Relaxed structures from a DFT study of the reaction SiMe3Cl → SiMe3* + Cl* (dissociative adsorption) on bare Si(100), with buckled dimers (p(2×2))

They can include metastable forms and reference structures, such as a clean host or a free molecule. Learned potentials proposed many of the starting structures, and made any amorphous part.

A slab (C3ClH25Si57), relaxed in r2SCAN+rVV10 with the first 32 atoms held:
86
Lattice="10.8715 0 0 0 10.8715 0 0 0 27.5" pbc="T T F"
H 0.814 0.797 6.007
H 6.227 0.815 6
H 1.92 1.904 6.007
H 7.338 1.927 6
H 3.515 3.532 6.007
H 8.969 3.509 6
H 4.622 4.638 6.007
H 10.08 4.62 6
H 6.25 6.233 6.007
H 0.791 6.251 6
H 7.356 7.339 6.007
H 1.903 7.362 6
H 3.533 8.945 6
H 8.951 8.968 6.007
H 4.644 10.056 6
H 10.057 10.074 6.007
Si 0 0 6.928
Si 5.436 0 6.928
Si 2.718 2.718 6.928
Si 8.154 2.718 6.928
Si 0 5.436 6.928
Si 5.436 5.436 6.928
Si 2.718 8.154 6.928
Si 8.154 8.154 6.928
Si 4.077 1.359 8.287
Si 9.513 1.359 8.287
Si 1.359 4.077 8.287
Si 6.795 4.077 8.287
Si 4.077 6.795 8.287
Si 9.513 6.795 8.287
Si 1.359 9.513 8.287
Si 6.795 9.513 8.287
Si 8.142 0.012 9.643
Si 5.481 2.67 9.639
Si 10.828 2.763 9.648
Si 2.708 5.444 9.644
Si 8.167 5.426 9.643
Si 0.045 8.106 9.64
Si 5.391 8.199 9.647
Si 2.727 10.864 9.646
Si 1.345 1.387 10.913
Si 4.101 4.052 10.899
Si 6.78 6.815 10.903
Si 9.534 9.492 10.895
Si 6.813 1.338 11.098
Si 9.488 4.098 11.103
Si 1.377 6.771 11.096
Si 4.054 9.539 11.101
Si 2.723 2.726 12.24
Si 5.447 5.429 12.215
Si 8.156 8.161 12.228
Si 0.003 10.865 12.219
Si 5.427 0.014 12.51
Si 8.136 2.727 12.507
Si 10.868 5.438 12.51
Si 2.719 8.146 12.497
Si 9.642 1.348 13.734
Si 1.371 3.934 13.749
Si 4.226 6.759 13.709
Si 1.214 9.505 13.75
Si 4.095 1.537 13.782
Si 6.622 4.07 13.779
Si 9.508 6.947 13.762
Si 6.774 9.362 13.758
Si 2.043 0.69 14.46
Si 7.443 6.132 14.48
Si 8.83 10.17 14.486
Si 3.336 4.812 14.687
Si 0.452 2.239 15.15
Si 5.856 7.692 15.184
Si 10.421 8.614 15.206
Si 4.991 3.17 15.295
H 10.426 4.618 16.545
Cl 2.674 6.017 16.741
H 10.213 6.278 17.152
C 10.481 5.255 17.43
H 1.898 2.867 17.766
H 9.743 4.886 18.149
Si 1.289 5.212 18.198
C 1.935 3.535 18.628
H 2.965 3.59 18.985
H 1.19 7.448 19.224
H 1.318 3.094 19.416
C 1.463 6.449 19.568
H 2.482 6.483 19.956
H 0.793 6.181 20.389

A slab (C3ClH25Si57), relaxed in r2SCAN+rVV10 with the first 32 atoms held:
86
Lattice="10.8715 0 0 0 10.8715 0 0 0 27.5" pbc="T T F"
H 0.814 0.797 6.007
H 6.227 0.815 6
H 1.92 1.904 6.007
H 7.338 1.927 6
H 3.515 3.532 6.007
H 8.969 3.509 6
H 4.622 4.638 6.007
H 10.08 4.62 6
H 6.25 6.233 6.007
H 0.791 6.251 6
H 7.356 7.339 6.007
H 1.903 7.362 6
H 3.533 8.945 6
H 8.951 8.968 6.007
H 4.644 10.056 6
H 10.057 10.074 6.007
Si 0 0 6.928
Si 5.436 0 6.928
Si 2.718 2.718 6.928
Si 8.154 2.718 6.928
Si 0 5.436 6.928
Si 5.436 5.436 6.928
Si 2.718 8.154 6.928
Si 8.154 8.154 6.928
Si 4.077 1.359 8.287
Si 9.513 1.359 8.287
Si 1.359 4.077 8.287
Si 6.795 4.077 8.287
Si 4.077 6.795 8.287
Si 9.513 6.795 8.287
Si 1.359 9.513 8.287
Si 6.795 9.513 8.287
Si 8.143 0.011 9.64
Si 5.48 2.673 9.643
Si 10.83 2.765 9.64
Si 2.71 5.444 9.648
Si 8.165 5.427 9.647
Si 0.048 8.106 9.646
Si 5.389 8.195 9.64
Si 2.727 10.86 9.647
Si 1.344 1.391 10.904
Si 4.1 4.055 10.909
Si 6.764 6.811 10.904
Si 9.532 9.495 10.896
Si 6.817 1.336 11.094
Si 9.506 4.104 11.096
Si 1.383 6.771 11.107
Si 4.05 9.519 11.096
Si 10.866 0.011 12.216
Si 2.715 2.728 12.24
Si 5.428 5.441 12.24
Si 8.143 8.161 12.215
Si 8.16 2.729 12.485
Si 0.015 5.431 12.524
Si 2.722 8.138 12.524
Si 5.424 10.864 12.485
Si 9.666 1.386 13.744
Si 4.089 1.5 13.746
Si 6.651 4.06 13.747
Si 9.495 6.944 13.737
Si 6.768 9.36 13.744
Si 1.207 9.527 13.74
Si 1.396 3.932 13.787
Si 4.222 6.758 13.787
Si 8.807 10.218 14.447
Si 2.032 0.705 14.483
Si 7.445 6.119 14.481
Si 3.397 4.756 14.735
Si 10.367 8.655 15.139
Si 0.452 2.268 15.212
Si 5.058 3.092 15.223
Si 5.886 7.7 15.211
H 0.028 5.761 16.238
H 2.387 8.134 16.255
Cl 3.101 5.057 17.171
C 0.042 5.845 17.326
C 2.296 8.111 17.343
H 10.099 6.514 17.615
H 1.621 8.919 17.633
H 10.727 4.852 17.742
H 3.285 8.3 17.768
Si 1.668 6.477 17.939
C 1.847 6.284 19.775
H 1.618 5.267 20.094
H 2.855 6.535 20.107
H 1.149 6.959 20.28

A slab (C3ClH25Si57), relaxed in r2SCAN+rVV10 with the first 32 atoms held:
86
Lattice="10.8715 0 0 0 10.8715 0 0 0 27.5" pbc="T T F"
H 0.814 0.797 6.007
H 6.227 0.815 6
H 1.92 1.904 6.007
H 7.338 1.927 6
H 3.515 3.532 6.007
H 8.969 3.509 6
H 4.622 4.638 6.007
H 10.08 4.62 6
H 6.25 6.233 6.007
H 0.791 6.251 6
H 7.356 7.339 6.007
H 1.903 7.362 6
H 3.533 8.945 6
H 8.951 8.968 6.007
H 4.644 10.056 6
H 10.057 10.074 6.007
Si 0 0 6.928
Si 5.436 0 6.928
Si 2.718 2.718 6.928
Si 8.154 2.718 6.928
Si 0 5.436 6.928
Si 5.436 5.436 6.928
Si 2.718 8.154 6.928
Si 8.154 8.154 6.928
Si 4.077 1.359 8.287
Si 9.513 1.359 8.287
Si 1.359 4.077 8.287
Si 6.795 4.077 8.287
Si 4.077 6.795 8.287
Si 9.513 6.795 8.287
Si 1.359 9.513 8.287
Si 6.795 9.513 8.287
Si 8.143 0.011 9.645
Si 5.483 2.671 9.64
Si 10.827 2.763 9.644
Si 2.708 5.446 9.645
Si 8.166 5.426 9.645
Si 0.045 8.108 9.643
Si 5.391 8.199 9.644
Si 2.728 10.859 9.644
Si 1.34 1.379 10.902
Si 4.101 4.052 10.897
Si 6.774 6.814 10.903
Si 9.534 9.491 10.902
Si 6.815 1.338 11.099
Si 9.492 4.099 11.101
Si 1.378 6.775 11.1
Si 4.055 9.533 11.101
Si 10.869 0.002 12.227
Si 2.715 2.719 12.22
Si 5.433 5.438 12.22
Si 8.151 8.157 12.229
Si 5.43 0.007 12.507
Si 8.147 2.724 12.506
Si 0.001 5.437 12.509
Si 2.717 8.152 12.509
Si 1.383 3.927 13.735
Si 4.223 6.769 13.734
Si 9.658 1.366 13.758
Si 4.08 1.524 13.762
Si 6.633 4.077 13.759
Si 9.51 6.945 13.762
Si 6.785 9.366 13.761
Si 1.211 9.519 13.759
Si 2.021 0.713 14.482
Si 7.445 6.135 14.482
Si 8.844 10.179 14.492
Si 3.348 4.804 14.684
Si 0.45 2.287 15.195
Si 5.006 3.152 15.244
Si 5.865 7.7 15.194
Si 10.42 8.609 15.208
Cl 2.45 5.695 16.775
H 3.454 2.533 17.733
H 5.605 4.721 17.764
H 1.832 2.857 18.368
H 5.246 6.327 18.419
C 2.898 3.032 18.53
Si 3.288 4.836 18.577
C 5.087 5.256 18.562
H 3.183 2.573 19.481
H 5.537 4.963 19.515
H 1.267 5.555 19.803
H 2.498 6.828 19.812
C 2.338 5.751 19.882
H 2.669 5.424 20.872

A slab (C3ClH25Si57), relaxed in r2SCAN+rVV10 with the first 32 atoms held:
86
Lattice="10.8715 0 0 0 10.8715 0 0 0 27.5" pbc="T T F"
H 0.814 0.798 6.007
H 6.227 0.815 6
H 1.92 1.904 6.007
H 7.338 1.927 6
H 3.515 3.532 6.007
H 8.969 3.509 6
H 4.622 4.638 6.007
H 10.08 4.62 6
H 6.25 6.233 6.007
H 0.791 6.251 6
H 7.356 7.339 6.007
H 1.903 7.362 6
H 3.533 8.945 6
H 8.951 8.968 6.007
H 4.644 10.056 6
H 10.057 10.074 6.007
Si 0 0 6.928
Si 5.436 0 6.928
Si 2.718 2.718 6.928
Si 8.154 2.718 6.928
Si 0 5.436 6.928
Si 5.436 5.436 6.928
Si 2.718 8.154 6.928
Si 8.154 8.154 6.928
Si 4.077 1.359 8.287
Si 9.513 1.359 8.287
Si 1.359 4.077 8.287
Si 6.795 4.077 8.287
Si 4.077 6.795 8.287
Si 9.513 6.795 8.287
Si 1.359 9.513 8.287
Si 6.795 9.513 8.287
Si 8.144 0.012 9.643
Si 5.481 2.673 9.644
Si 10.827 2.763 9.641
Si 2.706 5.446 9.643
Si 8.164 5.426 9.644
Si 0.045 8.109 9.645
Si 5.389 8.201 9.639
Si 2.729 10.861 9.644
Si 1.337 1.381 10.901
Si 4.096 4.057 10.902
Si 6.771 6.82 10.895
Si 9.533 9.494 10.902
Si 6.817 1.337 11.101
Si 9.494 4.096 11.098
Si 1.382 6.773 11.101
Si 4.057 9.533 11.099
Si 0.003 0 12.229
Si 2.719 2.715 12.229
Si 5.437 5.434 12.217
Si 8.156 8.153 12.217
Si 8.156 2.718 12.507
Si 0 5.434 12.507
Si 2.726 8.148 12.507
Si 5.442 10.864 12.507
Si 6.646 4.101 13.728
Si 9.49 6.944 13.728
Si 9.663 1.357 13.762
Si 4.085 1.504 13.759
Si 1.362 3.927 13.762
Si 4.244 6.797 13.761
Si 6.794 9.346 13.761
Si 1.214 9.505 13.759
Si 2.026 0.693 14.493
Si 3.43 4.737 14.478
Si 8.853 10.16 14.477
Si 7.527 6.064 14.675
Si 0.454 2.265 15.214
Si 5.008 3.17 15.192
Si 10.42 8.583 15.193
Si 5.875 7.715 15.25
Cl 8.446 5.14 16.739
H 5.314 6.132 17.798
H 7.471 8.279 17.792
H 5.656 4.499 18.392
H 9.104 7.93 18.382
C 5.834 5.561 18.571
Si 7.638 5.956 18.574
C 8.042 7.758 18.564
H 5.4 5.827 19.539
H 7.781 8.196 19.532
H 8.416 3.922 19.74
H 9.671 5.167 19.733
C 8.599 4.993 19.835
H 8.3 5.3 20.841

A slab (C3ClH25Si57), relaxed in r2SCAN+rVV10 with the first 32 atoms held:
86
Lattice="10.8715 0 0 0 10.8715 0 0 0 27.5" pbc="T T F"
H 0.814 0.797 6.007
H 6.227 0.815 6
H 1.92 1.904 6.007
H 7.338 1.927 6
H 3.515 3.532 6.007
H 8.969 3.509 6
H 4.622 4.638 6.007
H 10.08 4.62 6
H 6.25 6.233 6.007
H 0.791 6.251 6
H 7.356 7.339 6.007
H 1.903 7.362 6
H 3.533 8.945 6
H 8.951 8.968 6.007
H 4.644 10.056 6
H 10.057 10.074 6.007
Si 0 0 6.928
Si 5.436 0 6.928
Si 2.718 2.718 6.928
Si 8.154 2.718 6.928
Si 0 5.436 6.928
Si 5.436 5.436 6.928
Si 2.718 8.154 6.928
Si 8.154 8.154 6.928
Si 4.077 1.359 8.287
Si 9.513 1.359 8.287
Si 1.359 4.077 8.287
Si 6.795 4.077 8.287
Si 4.077 6.795 8.287
Si 9.513 6.795 8.287
Si 1.359 9.513 8.287
Si 6.795 9.513 8.287
Si 8.143 0.011 9.646
Si 5.478 2.679 9.645
Si 10.825 2.764 9.642
Si 2.707 5.446 9.645
Si 8.171 5.419 9.642
Si 0.039 8.112 9.645
Si 5.393 8.197 9.639
Si 2.726 10.864 9.647
Si 1.334 1.385 10.904
Si 4.098 4.063 10.911
Si 6.779 6.812 10.888
Si 9.526 9.491 10.912
Si 6.82 1.347 11.095
Si 9.496 4.092 11.106
Si 1.371 6.77 11.094
Si 4.059 9.531 11.094
Si 10.87 0.002 12.232
Si 2.718 2.72 12.233
Si 5.467 5.422 12.216
Si 8.168 8.123 12.22
Si 5.433 0.01 12.491
Si 8.153 2.716 12.516
Si 0.001 5.435 12.516
Si 2.707 8.156 12.49
Si 6.668 4.113 13.75
Si 4.187 6.751 13.712
Si 6.839 9.404 13.717
Si 9.671 1.365 13.775
Si 4.078 1.507 13.757
Si 1.355 3.921 13.776
Si 9.475 6.916 13.752
Si 1.211 9.512 13.758
Si 2.024 0.695 14.499
Si 3.433 4.686 14.495
Si 8.904 10.16 14.496
Si 7.671 5.914 14.898
Si 5.969 7.62 14.994
Si 0.453 2.267 15.234
Si 5.028 3.149 15.197
Si 10.441 8.563 15.19
H 3.157 9.291 16.388
H 4.451 10.504 16.476
Cl 8.206 5.365 16.843
C 4.02 9.629 16.97
Si 5.287 8.256 17.154
H 3.6 6.457 17.435
H 7.24 9.727 17.606
H 5.188 5.916 17.995
C 4.503 6.766 17.968
H 3.656 9.946 17.952
C 6.782 8.866 18.098
H 7.54 8.086 18.186
H 4.213 7.002 18.996
H 6.492 9.177 19.105

A slab (C3ClH25Si57), relaxed in r2SCAN+rVV10 with the first 32 atoms held:
86
Lattice="10.8715 0 0 0 10.8715 0 0 0 27.5" pbc="T T F"
H 0.814 0.797 6.007
H 6.227 0.815 6
H 1.92 1.904 6.007
H 7.338 1.927 6
H 3.515 3.532 6.007
H 8.969 3.509 6
H 4.622 4.638 6.007
H 10.08 4.62 6
H 6.25 6.233 6.007
H 0.791 6.251 6
H 7.356 7.339 6.007
H 1.903 7.362 6
H 3.533 8.945 6
H 8.951 8.968 6.007
H 4.644 10.056 6
H 10.057 10.074 6.007
Si 0 0 6.928
Si 5.436 0 6.928
Si 2.718 2.718 6.928
Si 8.154 2.718 6.928
Si 0 5.436 6.928
Si 5.436 5.436 6.928
Si 2.718 8.154 6.928
Si 8.154 8.154 6.928
Si 4.077 1.359 8.287
Si 9.513 1.359 8.287
Si 1.359 4.077 8.287
Si 6.795 4.077 8.287
Si 4.077 6.795 8.287
Si 9.513 6.795 8.287
Si 1.359 9.513 8.287
Si 6.795 9.513 8.287
Si 8.147 0.007 9.645
Si 5.476 2.678 9.636
Si 10.836 2.76 9.644
Si 8.167 5.426 9.649
Si 2.698 5.456 9.641
Si 0.048 8.105 9.642
Si 5.394 8.189 9.644
Si 2.727 10.86 9.65
Si 1.347 1.386 10.917
Si 4.09 4.064 10.886
Si 6.769 6.806 10.917
Si 9.539 9.486 10.902
Si 6.811 1.343 11.084
Si 9.515 4.108 11.096
Si 1.375 6.778 11.112
Si 4.046 9.51 11.095
Si 0 0 12.231
Si 2.696 2.768 12.225
Si 5.389 5.455 12.224
Si 8.154 8.153 12.231
Si 8.166 2.721 12.472
Si 0.015 5.433 12.537
Si 2.721 8.138 12.535
Si 5.432 10.859 12.471
Si 9.651 1.37 13.741
Si 4.018 1.452 13.689
Si 6.703 4.136 13.693
Si 6.782 9.374 13.743
Si 1.434 3.974 13.796
Si 4.18 6.719 13.791
Si 9.519 6.955 13.775
Si 1.201 9.505 13.774
Si 1.958 0.71 14.491
Si 7.445 6.196 14.496
Si 8.824 10.202 14.475
Si 4.892 3.26 14.914
Si 3.195 4.961 15.059
Si 0.423 2.305 15.167
Si 5.846 7.731 15.165
Si 10.385 8.642 15.202
Cl 5.571 2.565 16.769
H 0.608 6.444 17.117
H 1.899 7.646 17.115
Si 2.835 5.353 17.379
C 1.565 6.711 17.571
H 1.229 3.495 17.82
H 4.787 6.845 17.811
H 2.893 2.949 18.051
H 5.231 5.153 18.057
C 2.211 3.789 18.195
C 4.434 5.886 18.192
H 1.386 6.905 18.633
H 2.124 3.97 19.271
H 4.255 5.992 19.267

A slab (C3ClH25Si57), relaxed in r2SCAN+rVV10 with the first 32 atoms held:
86
Lattice="10.8715 0 0 0 10.8715 0 0 0 27.5" pbc="T T F"
H 0.814 0.797 6.007
H 6.227 0.815 6
H 1.92 1.904 6.007
H 7.338 1.927 6
H 3.515 3.532 6.007
H 8.969 3.509 6
H 4.622 4.638 6.007
H 10.08 4.62 6
H 6.25 6.233 6.007
H 0.791 6.251 6
H 7.356 7.339 6.007
H 1.903 7.362 6
H 3.533 8.945 6
H 8.951 8.968 6.007
H 4.644 10.056 6
H 10.057 10.074 6.007
Si 0 0 6.928
Si 5.436 0 6.928
Si 2.718 2.718 6.928
Si 8.154 2.718 6.928
Si 0 5.436 6.928
Si 5.436 5.436 6.928
Si 2.718 8.154 6.928
Si 8.154 8.154 6.928
Si 4.077 1.359 8.287
Si 9.513 1.359 8.287
Si 1.359 4.077 8.287
Si 6.795 4.077 8.287
Si 4.077 6.795 8.287
Si 9.513 6.795 8.287
Si 1.359 9.513 8.287
Si 6.795 9.513 8.287
Si 8.14 0.01 9.641
Si 5.479 2.684 9.641
Si 10.829 2.76 9.644
Si 8.167 5.419 9.643
Si 0.044 8.108 9.638
Si 5.391 8.195 9.644
Si 2.722 10.862 9.645
Si 2.719 5.445 9.654
Si 1.341 1.384 10.91
Si 4.113 4.059 10.931
Si 6.767 6.797 10.899
Si 9.533 9.491 10.899
Si 6.812 1.347 11.082
Si 9.496 4.096 11.1
Si 1.376 6.777 11.09
Si 4.05 9.531 11.094
Si 2.709 2.727 12.234
Si 8.153 8.134 12.205
Si 10.863 10.869 12.232
Si 5.444 5.46 12.272
Si 5.41 0.035 12.477
Si 8.151 2.712 12.498
Si 0.023 5.42 12.5
Si 2.701 8.161 12.502
Si 1.418 3.949 13.746
Si 4.123 6.723 13.748
Si 9.536 6.934 13.733
Si 6.821 9.432 13.678
Si 9.664 1.377 13.764
Si 4.071 1.526 13.772
Si 6.637 4.023 13.791
Si 1.203 9.52 13.762
Si 2.008 0.721 14.478
Si 7.551 6.011 14.498
Si 8.876 10.184 14.482
Si 3.239 4.878 14.927
Si 5.911 7.677 14.964
Si 0.454 2.305 15.178
Si 10.423 8.59 15.211
Si 4.96 3.169 15.251
H 3.84 10.027 16.57
Cl 2.526 5.53 16.793
H 3.083 8.463 16.926
H 6.768 10.536 16.974
Si 5.563 8.368 17.199
C 3.866 9.158 17.235
H 7.877 9.259 17.507
C 6.863 9.653 17.611
H 5.018 6.105 18.081
H 3.63 9.507 18.244
H 6.727 6.496 18.325
C 5.713 6.902 18.347
H 6.74 9.984 18.647
H 5.499 7.208 19.375

A slab (C3ClH25Si57), relaxed in r2SCAN+rVV10 with the first 32 atoms held:
86
Lattice="10.8715 0 0 0 10.8715 0 0 0 27.5" pbc="T T F"
H 0.814 0.798 6.007
H 6.227 0.815 6
H 1.92 1.904 6.007
H 7.338 1.927 6
H 3.515 3.532 6.007
H 8.969 3.509 6
H 4.622 4.638 6.007
H 10.08 4.62 6
H 6.25 6.233 6.007
H 0.791 6.251 6
H 7.356 7.339 6.007
H 1.903 7.362 6
H 3.533 8.945 6
H 8.951 8.968 6.007
H 4.644 10.056 6
H 10.057 10.074 6.007
Si 0 0 6.928
Si 5.436 0 6.928
Si 2.718 2.718 6.928
Si 8.154 2.718 6.928
Si 0 5.436 6.928
Si 5.436 5.436 6.928
Si 2.718 8.154 6.928
Si 8.154 8.154 6.928
Si 4.077 1.359 8.287
Si 9.513 1.359 8.287
Si 1.359 4.077 8.287
Si 6.795 4.077 8.287
Si 4.077 6.795 8.287
Si 9.513 6.795 8.287
Si 1.359 9.513 8.287
Si 6.795 9.513 8.287
Si 8.144 0.011 9.645
Si 5.479 2.679 9.644
Si 10.825 2.764 9.641
Si 2.707 5.446 9.644
Si 8.172 5.418 9.642
Si 0.04 8.111 9.644
Si 5.393 8.197 9.638
Si 2.726 10.864 9.646
Si 1.334 1.385 10.904
Si 4.099 4.063 10.91
Si 6.778 6.812 10.888
Si 9.527 9.492 10.91
Si 6.821 1.347 11.094
Si 9.497 4.093 11.107
Si 1.372 6.769 11.094
Si 4.059 9.531 11.093
Si -0.001 0.001 12.232
Si 2.718 2.719 12.232
Si 5.467 5.42 12.218
Si 8.169 8.123 12.218
Si 5.435 0.01 12.49
Si 8.155 2.716 12.517
Si 0.003 5.435 12.517
Si 2.709 8.155 12.49
Si 4.188 6.751 13.713
Si 6.839 9.402 13.713
Si 9.671 1.363 13.776
Si 4.08 1.507 13.756
Si 1.355 3.919 13.776
Si 6.67 4.113 13.752
Si 9.478 6.92 13.751
Si 1.211 9.511 13.756
Si 2.026 0.693 14.498
Si 3.433 4.685 14.492
Si 8.904 10.158 14.494
Si 7.676 5.915 14.897
Si 5.971 7.619 14.994
Si 0.454 2.265 15.234
Si 5.029 3.148 15.195
Si 10.442 8.562 15.195
H 3.117 9.191 16.447
H 4.365 10.454 16.441
Cl 8.219 5.374 16.843
C 3.988 9.581 16.982
Si 5.318 8.269 17.159
H 3.76 6.368 17.529
H 7.189 9.863 17.528
C 4.64 6.766 18.042
C 6.814 8.971 18.036
H 3.65 9.92 17.966
H 5.384 5.97 18.102
H 7.625 8.243 18.086
H 4.337 7.028 19.059
H 6.552 9.26 19.058
